Relaxed structures from a DFT study of Nb on W's site in free-standing monolayer WSe2 (2H) under 2% biaxial compression

They can include metastable forms and reference structures, such as a clean host or a free molecule. Learned potentials proposed many of the starting structures, and made any amorphous part.

A slab (NbSe72W35, charge +2, net moment 1 μB), relaxed in HSE06:
108
Lattice="19.3288 0 0 -9.6644 16.7392 0 0 0 19" pbc="T T F"
Se -0.001 1.895 7.801
Se 3.221 1.861 7.817
Se 6.449 1.86 7.809
Se 9.664 1.859 7.81
Se 12.883 1.86 7.814
Se 16.111 1.858 7.827
Se 11.276 4.649 7.814
Se 14.495 4.65 7.816
Se -1.615 4.668 7.802
Se 1.614 4.663 7.806
Se 4.834 4.65 7.813
Se 8.055 4.65 7.812
Se -3.222 7.443 7.814
Se 0 7.442 7.816
Se 3.223 7.444 7.811
Se 6.445 7.439 7.81
Se 9.665 7.437 7.812
Se 12.885 7.44 7.81
Se -4.829 10.226 7.811
Se -1.609 10.231 7.81
Se 1.611 10.23 7.811
Se 4.828 10.226 7.811
Se 8.052 10.227 7.814
Se 11.277 10.225 7.812
Se -6.436 13.011 7.814
Se -3.215 13.015 7.81
Se 0 13.016 7.81
Se 3.218 13.017 7.815
Se 6.436 13.011 7.815
Se 9.664 13.016 7.814
Se -8.021 15.792 7.791
Se -4.818 15.805 7.808
Se -1.607 15.807 7.812
Se 1.609 15.807 7.816
Se 4.815 15.802 7.806
Se 8.023 15.795 7.804
W 6.448 0.001 9.499
W 9.663 0.001 9.501
W 12.885 0 9.504
W -1.613 2.83 9.502
W 1.617 2.815 9.5
W 4.839 2.786 9.498
W 8.057 2.79 9.499
W 11.271 2.787 9.501
W 14.492 2.788 9.503
W -3.22 5.582 9.501
W -0.002 5.576 9.501
W 3.221 5.586 9.5
W 6.444 5.582 9.499
W 9.665 5.579 9.5
W 12.886 5.585 9.501
W -1.612 8.377 9.501
W 1.613 8.374 9.501
W 4.834 8.368 9.5
W 8.054 8.367 9.5
W 11.275 8.366 9.5
W 14.495 8.369 9.5
W -6.437 11.152 9.5
W -3.219 11.157 9.5
W 0.001 11.158 9.501
W 3.22 11.156 9.502
W 6.435 11.151 9.502
W 9.667 11.156 9.501
W -8.05 13.94 9.5
W -4.821 13.946 9.499
W -1.606 13.947 9.5
W 1.605 13.945 9.502
W 8.049 13.934 9.503
W 4.826 13.95 9.503
Nb -9.651 16.732 9.502
W -6.425 16.731 9.499
W 6.41 16.721 9.504
Se 0 1.896 11.201
Se 3.222 1.861 11.18
Se 6.448 1.86 11.189
Se 9.663 1.859 11.191
Se 12.882 1.861 11.192
Se 16.112 1.859 11.18
Se 4.834 4.649 11.185
Se 11.275 4.65 11.187
Se -1.614 4.669 11.201
Se 1.615 4.662 11.194
Se 8.054 4.65 11.187
Se 14.494 4.651 11.188
Se -3.222 7.444 11.188
Se 0.001 7.442 11.185
Se 3.223 7.443 11.189
Se 6.445 7.438 11.189
Se 9.664 7.437 11.188
Se 12.885 7.441 11.191
Se -4.829 10.226 11.19
Se -1.609 10.232 11.191
Se 1.611 10.23 11.191
Se 4.829 10.225 11.192
Se 8.053 10.226 11.188
Se 11.278 10.225 11.188
Se -6.435 13.012 11.185
Se -3.216 13.016 11.19
Se -0.001 13.015 11.192
Se 3.217 13.016 11.19
Se 6.436 13.01 11.19
Se 9.666 13.015 11.188
Se -8.018 15.792 11.209
Se -4.819 15.806 11.189
Se -1.609 15.808 11.188
Se 1.607 15.807 11.188
Se 4.815 15.802 11.202
Se 8.026 15.794 11.202

A slab (NbSe72W35, charge -1), relaxed in r2SCAN+rVV10:
108
Lattice="19.3992 0 0 -9.6996 16.8002 0 0 0 19" pbc="T T F"
Se 0.001 1.899 7.79
Se 3.232 1.864 7.815
Se 6.468 1.866 7.81
Se 9.7 1.866 7.811
Se 12.933 1.866 7.812
Se 16.169 1.865 7.817
Se -1.619 4.675 7.81
Se 1.619 4.674 7.81
Se 4.849 4.667 7.81
Se 8.083 4.667 7.81
Se 11.317 4.667 7.811
Se 14.55 4.667 7.811
Se -3.233 7.47 7.809
Se 0 7.469 7.809
Se 3.233 7.469 7.809
Se 6.465 7.467 7.811
Se 9.699 7.467 7.81
Se 12.933 7.467 7.811
Se -4.847 10.265 7.808
Se -1.615 10.267 7.809
Se 1.616 10.266 7.81
Se 4.847 10.265 7.809
Se 8.082 10.267 7.812
Se 11.316 10.267 7.811
Se -6.459 13.06 7.81
Se -3.229 13.064 7.809
Se 0.002 13.065 7.809
Se 3.231 13.065 7.81
Se 6.46 13.061 7.812
Se 9.7 13.07 7.816
Se -8.052 15.85 7.791
Se -4.839 15.863 7.809
Se -1.612 15.864 7.809
Se 1.615 15.865 7.81
Se 4.842 15.864 7.811
Se 8.056 15.851 7.792
Nb 0.002 0 9.5
W -1.617 2.814 9.5
W 1.619 2.813 9.499
W 4.852 2.8 9.498
W 8.084 2.8 9.498
W 11.316 2.8 9.499
W 14.549 2.8 9.5
W -3.235 5.607 9.499
W 0 5.606 9.499
W 3.234 5.606 9.499
W 6.466 5.6 9.498
W 9.7 5.6 9.499
W 12.933 5.601 9.499
W -4.848 8.401 9.499
W -1.616 8.402 9.499
W 1.616 8.402 9.499
W 4.847 8.401 9.499
W 8.082 8.4 9.499
W 11.316 8.4 9.499
W -6.46 11.195 9.499
W -3.23 11.198 9.498
W 0.001 11.199 9.499
W 3.231 11.198 9.5
W 6.46 11.196 9.5
W 9.699 11.2 9.5
W -8.071 13.99 9.499
W -4.842 13.996 9.499
W -1.613 13.997 9.499
W 1.615 13.998 9.5
W 4.844 13.997 9.501
W 8.073 13.991 9.501
W -6.45 16.793 9.499
W -3.224 16.797 9.498
W 0.001 16.798 9.499
W 3.227 16.797 9.5
W 6.454 16.794 9.501
Se 0.001 1.899 11.209
Se 3.233 1.865 11.182
Se 6.468 1.866 11.186
Se 9.7 1.866 11.187
Se 12.933 1.866 11.188
Se 16.169 1.866 11.183
Se -1.619 4.676 11.189
Se 1.619 4.674 11.188
Se 4.849 4.666 11.187
Se 8.083 4.667 11.187
Se 11.316 4.667 11.187
Se 14.55 4.667 11.188
Se -3.233 7.47 11.188
Se 0 7.469 11.189
Se 3.233 7.469 11.189
Se 6.465 7.467 11.187
Se 9.699 7.467 11.187
Se 12.933 7.467 11.187
Se -4.847 10.265 11.189
Se -1.615 10.267 11.188
Se 1.616 10.266 11.188
Se 4.847 10.265 11.19
Se 8.082 10.267 11.187
Se 11.317 10.267 11.187
Se -6.459 13.06 11.188
Se -3.229 13.064 11.188
Se 0.001 13.064 11.189
Se 3.231 13.064 11.189
Se 6.46 13.06 11.189
Se 9.7 13.069 11.185
Se -8.051 15.849 11.208
Se -4.838 15.863 11.189
Se -1.613 15.864 11.189
Se 1.614 15.864 11.189
Se 4.842 15.865 11.19
Se 8.056 15.85 11.21

A slab (NbSe72W35, charge -1), relaxed in HSE06:
108
Lattice="19.3288 0 0 -9.6644 16.7392 0 0 0 19" pbc="T T F"
Se 0.001 1.891 7.796
Se 3.22 1.858 7.821
Se 6.444 1.859 7.816
Se 9.665 1.859 7.815
Se 12.886 1.859 7.814
Se 16.11 1.859 7.82
Se 4.831 4.65 7.816
Se 8.053 4.65 7.816
Se -1.613 4.658 7.814
Se 1.613 4.657 7.815
Se 11.275 4.65 7.815
Se 14.497 4.651 7.815
Se -3.221 7.443 7.813
Se 0 7.442 7.814
Se 3.221 7.442 7.814
Se 6.442 7.44 7.816
Se 9.664 7.44 7.815
Se 12.886 7.44 7.815
Se -4.83 10.228 7.813
Se -1.609 10.229 7.814
Se 1.61 10.229 7.814
Se 4.829 10.228 7.814
Se 8.053 10.23 7.816
Se 11.275 10.23 7.816
Se -6.437 13.013 7.815
Se -3.218 13.017 7.814
Se 0.001 13.018 7.813
Se 3.22 13.018 7.813
Se 6.438 13.014 7.814
Se 9.665 13.022 7.82
Se -8.024 15.793 7.797
Se -4.823 15.807 7.815
Se -1.607 15.807 7.813
Se 1.609 15.807 7.813
Se 4.825 15.807 7.813
Se 8.028 15.794 7.796
Nb 0.001 0 9.5
W -1.613 2.804 9.5
W 1.614 2.803 9.501
W 4.834 2.79 9.501
W 8.055 2.79 9.5
W 11.275 2.79 9.499
W 14.496 2.791 9.499
W -3.223 5.587 9.499
W 0 5.586 9.5
W 3.222 5.586 9.501
W 6.443 5.58 9.5
W 9.664 5.58 9.499
W 12.886 5.58 9.499
W -4.831 8.371 9.499
W -1.61 8.372 9.499
W 1.61 8.372 9.5
W 4.83 8.37 9.5
W 8.053 8.37 9.5
W 11.275 8.37 9.499
W -6.437 11.155 9.499
W -3.219 11.158 9.499
W 0 11.159 9.499
W 3.219 11.158 9.499
W 6.437 11.155 9.5
W 9.664 11.159 9.5
W -8.042 13.94 9.5
W -4.825 13.946 9.5
W -1.607 13.947 9.499
W 1.609 13.948 9.499
W 4.827 13.947 9.499
W 8.044 13.94 9.5
W -6.428 16.734 9.501
W -3.213 16.736 9.5
W 0.001 16.737 9.499
W 3.216 16.737 9.498
W 6.43 16.734 9.499
Se 0 1.891 11.204
Se 3.22 1.858 11.18
Se 6.444 1.859 11.184
Se 9.665 1.859 11.183
Se 12.886 1.859 11.183
Se 16.109 1.859 11.178
Se 4.832 4.65 11.185
Se 8.054 4.65 11.184
Se 11.275 4.65 11.183
Se -1.614 4.658 11.185
Se 1.612 4.657 11.186
Se 14.497 4.65 11.183
Se -3.221 7.443 11.185
Se 0 7.442 11.185
Se 3.221 7.442 11.186
Se 6.442 7.44 11.184
Se 9.664 7.44 11.184
Se 12.886 7.44 11.183
Se -4.829 10.228 11.185
Se -1.609 10.23 11.184
Se 1.61 10.23 11.185
Se 4.829 10.229 11.185
Se 8.052 10.23 11.184
Se 11.275 10.23 11.183
Se -6.436 13.013 11.185
Se -3.218 13.017 11.184
Se 0.001 13.018 11.184
Se 3.219 13.018 11.184
Se 6.437 13.014 11.184
Se 9.665 13.022 11.18
Se -8.025 15.793 11.204
Se -4.822 15.806 11.185
Se -1.607 15.807 11.185
Se 1.609 15.807 11.184
Se 4.825 15.807 11.184
Se 8.027 15.794 11.203

A slab (NbSe72W35, charge -2, net moment 1 μB), relaxed in r2SCAN+rVV10:
108
Lattice="19.3992 0 0 -9.6996 16.8002 0 0 0 19" pbc="T T F"
Se 0 1.902 7.792
Se 3.231 1.87 7.813
Se 6.469 1.864 7.812
Se 9.695 1.861 7.809
Se 12.935 1.866 7.809
Se 16.17 1.867 7.815
Se -1.621 4.678 7.8
Se 1.621 4.675 7.81
Se 4.848 4.666 7.806
Se 8.079 4.665 7.812
Se 11.319 4.667 7.821
Se 14.554 4.665 7.807
Se -3.23 7.469 7.809
Se -0.004 7.467 7.807
Se 3.236 7.47 7.809
Se 6.468 7.469 7.811
Se 9.699 7.471 7.812
Se 12.932 7.472 7.806
Se -4.849 10.264 7.803
Se -1.619 10.266 7.81
Se 1.618 10.268 7.82
Se 4.851 10.262 7.807
Se 8.08 10.269 7.799
Se 11.318 10.266 7.811
Se -6.457 13.06 7.81
Se -3.228 13.067 7.809
Se -0.001 13.069 7.81
Se 3.229 13.07 7.805
Se 6.462 13.058 7.81
Se 9.696 13.065 7.815
Se -8.051 15.849 7.798
Se 8.052 15.849 7.792
Se -4.837 15.862 7.81
Se -1.616 15.867 7.795
Se 1.615 15.864 7.809
Se 4.838 15.862 7.804
W 3.256 0.003 9.501
W 12.932 0 9.499
Nb 19.395 0.002 9.5
W -1.617 2.827 9.499
W 1.619 2.816 9.5
W 4.848 2.803 9.501
W 8.084 2.799 9.5
W 11.316 2.787 9.499
W 14.55 2.8 9.499
W -3.23 5.6 9.499
W -0.009 5.604 9.5
W 3.241 5.609 9.5
W 6.46 5.595 9.5
W 9.691 5.603 9.5
W 12.945 5.61 9.499
W -4.852 8.404 9.5
W -1.616 8.402 9.5
W 1.615 8.391 9.5
W 4.849 8.401 9.5
W 8.085 8.416 9.5
W 11.318 8.4 9.5
W -6.453 11.196 9.5
W -3.237 11.193 9.5
W -0.009 11.204 9.5
W 3.243 11.208 9.5
W 6.466 11.188 9.5
W 9.689 11.193 9.5
W -8.071 13.982 9.501
W -4.842 13.996 9.501
W -1.611 14.016 9.5
W 1.615 13.999 9.499
W 4.839 13.997 9.499
W 8.071 13.991 9.5
W -3.218 16.789 9.5
W -0.013 16.792 9.5
W 6.446 16.79 9.499
Se 0 1.903 11.208
Se 3.231 1.87 11.188
Se 6.47 1.864 11.189
Se 9.696 1.861 11.191
Se 12.935 1.866 11.189
Se 16.169 1.867 11.183
Se -1.621 4.678 11.199
Se 1.62 4.675 11.19
Se 4.848 4.666 11.195
Se 8.08 4.665 11.189
Se 11.319 4.666 11.178
Se 14.554 4.664 11.191
Se -3.23 7.468 11.19
Se -0.005 7.467 11.192
Se 3.236 7.47 11.191
Se 6.468 7.469 11.19
Se 9.699 7.47 11.188
Se 12.933 7.472 11.193
Se -4.848 10.263 11.197
Se -1.619 10.266 11.189
Se 1.618 10.268 11.179
Se 4.851 10.263 11.193
Se 8.08 10.269 11.201
Se 11.318 10.266 11.189
Se -6.457 13.059 11.19
Se -3.228 13.067 11.191
Se 0 13.069 11.189
Se 3.229 13.07 11.194
Se 6.462 13.058 11.19
Se 9.695 13.065 11.186
Se -8.051 15.849 11.203
Se 8.051 15.849 11.208
Se -4.837 15.862 11.192
Se -1.616 15.867 11.205
Se 1.615 15.864 11.19
Se 4.838 15.862 11.194

A slab (NbSe72W35, net moment 1 μB), relaxed in rev-vdW-DF2:
108
Lattice="19.4298 0 0 -9.7149 16.8267 0 0 0 19" pbc="T T F"
Se 0 1.902 7.772
Se 3.24 1.87 7.796
Se 6.477 1.869 7.796
Se 9.714 1.87 7.793
Se 12.954 1.87 7.795
Se 16.192 1.868 7.797
Se -1.621 4.683 7.794
Se 1.622 4.681 7.797
Se 4.858 4.677 7.794
Se 8.097 4.674 7.794
Se 11.333 4.674 7.793
Se 14.572 4.677 7.791
Se -3.238 7.481 7.793
Se 0 7.484 7.791
Se 3.239 7.482 7.793
Se 6.476 7.478 7.794
Se 9.715 7.479 7.795
Se 12.955 7.479 7.793
Se -4.855 10.282 7.794
Se -1.617 10.283 7.792
Se 1.617 10.282 7.792
Se 4.855 10.281 7.793
Se 8.096 10.282 7.794
Se 11.335 10.282 7.793
Se -6.466 13.078 7.787
Se -3.235 13.085 7.793
Se -0.001 13.087 7.792
Se 3.236 13.086 7.794
Se 6.466 13.077 7.785
Se 9.715 13.093 7.804
Se -8.067 15.875 7.777
Se -4.848 15.89 7.795
Se -1.615 15.89 7.791
Se 1.615 15.89 7.79
Se 4.847 15.889 7.79
Se 8.069 15.875 7.777
Nb 0.002 0.006 9.5
W 3.25 0 9.501
W 9.715 0 9.499
W -1.619 2.815 9.499
W 1.622 2.81 9.501
W 4.857 2.808 9.501
W 8.096 2.805 9.5
W 11.333 2.804 9.499
W 14.574 2.81 9.499
W -3.241 5.614 9.499
W -0.001 5.621 9.5
W 3.242 5.617 9.501
W 6.478 5.608 9.501
W 9.715 5.61 9.5
W 12.953 5.609 9.499
W -4.856 8.414 9.5
W -1.618 8.416 9.5
W 1.619 8.415 9.5
W 4.857 8.414 9.5
W 8.093 8.413 9.5
W 11.337 8.413 9.5
W -6.474 11.215 9.5
W -3.233 11.215 9.5
W 0.001 11.219 9.5
W 3.234 11.215 9.499
W 6.473 11.216 9.499
W 9.717 11.216 9.499
W -8.07 14.011 9.499
W -4.854 14.016 9.5
W -1.617 14.022 9.5
W 1.617 14.021 9.499
W 4.857 14.019 9.498
W 8.069 14.009 9.499
W -3.228 16.822 9.5
W 3.23 16.821 9.498
W 6.46 16.822 9.498
Se -0.001 1.901 11.228
Se 3.239 1.869 11.205
Se 6.477 1.869 11.205
Se 9.715 1.87 11.206
Se 12.954 1.869 11.203
Se 16.192 1.868 11.2
Se -1.622 4.682 11.205
Se 1.621 4.681 11.204
Se 4.858 4.677 11.208
Se 8.097 4.674 11.207
Se 11.334 4.673 11.205
Se 14.572 4.676 11.207
Se -3.238 7.481 11.207
Se 0 7.484 11.21
Se 3.239 7.482 11.208
Se 6.476 7.478 11.207
Se 9.715 7.479 11.205
Se 12.955 7.478 11.206
Se -4.855 10.282 11.206
Se -1.616 10.283 11.208
Se 1.618 10.283 11.208
Se 4.855 10.282 11.206
Se 8.096 10.283 11.205
Se 11.335 10.282 11.206
Se -6.466 13.078 11.213
Se -3.234 13.085 11.207
Se 0 13.087 11.207
Se 3.236 13.086 11.204
Se 6.466 13.078 11.212
Se 9.714 13.093 11.195
Se -8.069 15.875 11.223
Se -4.849 15.89 11.205
Se -1.614 15.89 11.209
Se 1.616 15.89 11.207
Se 4.847 15.889 11.206
Se 8.068 15.875 11.22

A slab (NbSe72W35, charge -1), relaxed in rev-vdW-DF2:
108
Lattice="19.4298 0 0 -9.7149 16.8267 0 0 0 19" pbc="T T F"
Se 0.001 1.9 7.774
Se 3.236 1.867 7.799
Se 6.477 1.869 7.794
Se 9.715 1.869 7.794
Se 12.954 1.869 7.795
Se 16.195 1.867 7.801
Se -1.622 4.682 7.793
Se 1.62 4.681 7.793
Se 4.856 4.674 7.793
Se 8.095 4.674 7.794
Se 11.334 4.674 7.794
Se 14.573 4.674 7.794
Se -3.238 7.482 7.792
Se 0 7.481 7.792
Se 3.237 7.481 7.792
Se 6.475 7.48 7.794
Se 9.714 7.48 7.794
Se 12.953 7.479 7.794
Se -4.855 10.282 7.792
Se -1.618 10.283 7.792
Se 1.619 10.283 7.793
Se 4.854 10.282 7.793
Se 8.094 10.285 7.795
Se 11.334 10.285 7.794
Se -6.47 13.082 7.793
Se -3.234 13.085 7.792
Se 0.001 13.086 7.792
Se 3.236 13.086 7.793
Se 6.47 13.083 7.795
Se 9.715 13.092 7.799
Se -8.068 15.876 7.775
Se -4.847 15.888 7.792
Se -1.615 15.889 7.792
Se 1.618 15.89 7.793
Se 4.85 15.89 7.794
Se 8.07 15.877 7.776
Nb 0.002 0 9.5
W -1.618 2.819 9.5
W 1.62 2.818 9.499
W 4.858 2.805 9.498
W 8.096 2.804 9.499
W 11.334 2.804 9.499
W 14.572 2.805 9.5
W -3.239 5.616 9.499
W 0 5.616 9.499
W 3.238 5.615 9.499
W 6.475 5.609 9.498
W 9.714 5.61 9.499
W 12.954 5.61 9.499
W -4.856 8.415 9.499
W -1.619 8.416 9.499
W 1.618 8.416 9.499
W 4.855 8.415 9.499
W 8.095 8.414 9.499
W 11.334 8.414 9.499
W -6.471 11.213 9.499
W -3.235 11.216 9.499
W 0 11.217 9.499
W 3.236 11.217 9.5
W 6.469 11.214 9.5
W 9.714 11.219 9.5
W -8.083 14.015 9.5
W -4.85 14.018 9.499
W -1.615 14.02 9.499
W 1.617 14.02 9.5
W 4.851 14.02 9.501
W 8.085 14.015 9.501
W -6.462 16.819 9.499
W -3.23 16.823 9.498
W 0.001 16.825 9.499
W 3.233 16.824 9.5
W 6.465 16.819 9.501
Se 0.001 1.9 11.225
Se 3.237 1.867 11.199
Se 6.477 1.869 11.203
Se 9.715 1.869 11.204
Se 12.953 1.869 11.205
Se 16.195 1.868 11.2
Se -1.622 4.683 11.206
Se 1.621 4.681 11.205
Se 4.856 4.674 11.204
Se 8.095 4.674 11.203
Se 11.334 4.675 11.203
Se 14.573 4.675 11.204
Se -3.238 7.482 11.205
Se 0 7.482 11.205
Se 3.237 7.481 11.205
Se 6.475 7.479 11.203
Se 9.714 7.479 11.204
Se 12.953 7.48 11.203
Se -4.854 10.282 11.205
Se -1.618 10.283 11.205
Se 1.618 10.283 11.206
Se 4.854 10.282 11.206
Se 8.094 10.284 11.204
Se 11.334 10.284 11.204
Se -6.469 13.081 11.205
Se -3.234 13.085 11.205
Se 0.001 13.085 11.206
Se 3.235 13.085 11.206
Se 6.47 13.082 11.206
Se 9.715 13.091 11.201
Se -8.066 15.876 11.224
Se -4.847 15.889 11.206
Se -1.616 15.889 11.205
Se 1.617 15.89 11.206
Se 4.85 15.89 11.208
Se 8.071 15.877 11.226
